Relaxed crystal structures

MnCoGe2 (Pmn21), relaxed in PBE:
{"group": "Pmn2_1", "cell": {"a": 3.436, "b": 5.41, "c": 6.067}, "sites": [["Mn", "2a", 0, 0.7631, 0.195], ["Co", "2a", 0, 0.254, 0.3099], ["Ge", "2a", 0, 0.9264, 0.5816], ["Ge", "2a", 0, 0.4437, 0.9218]]}

MnCoSi2 (Pmn21), relaxed in PBE:
{"group": "Pmn2_1", "cell": {"a": 2.829, "b": 5.503, "c": 6.165}, "sites": [["Mn", "2a", 0, 0.7579, 0.195], ["Co", "2a", 0, 0.2483, 0.3082], ["Si", "2a", 0, 0.9295, 0.5536], ["Si", "2a", 0, 0.4417, 0.9452]]}

MnP (Pnma), relaxed in PBE:
{"group": "Pnma", "cell": {"a": 5.188, "b": 3.156, "c": 5.842}, "sites": [["Mn", "4c", 0.004, 0.25, 0.1958], ["P", "4c", 0.1867, 0.25, 0.5697]]}
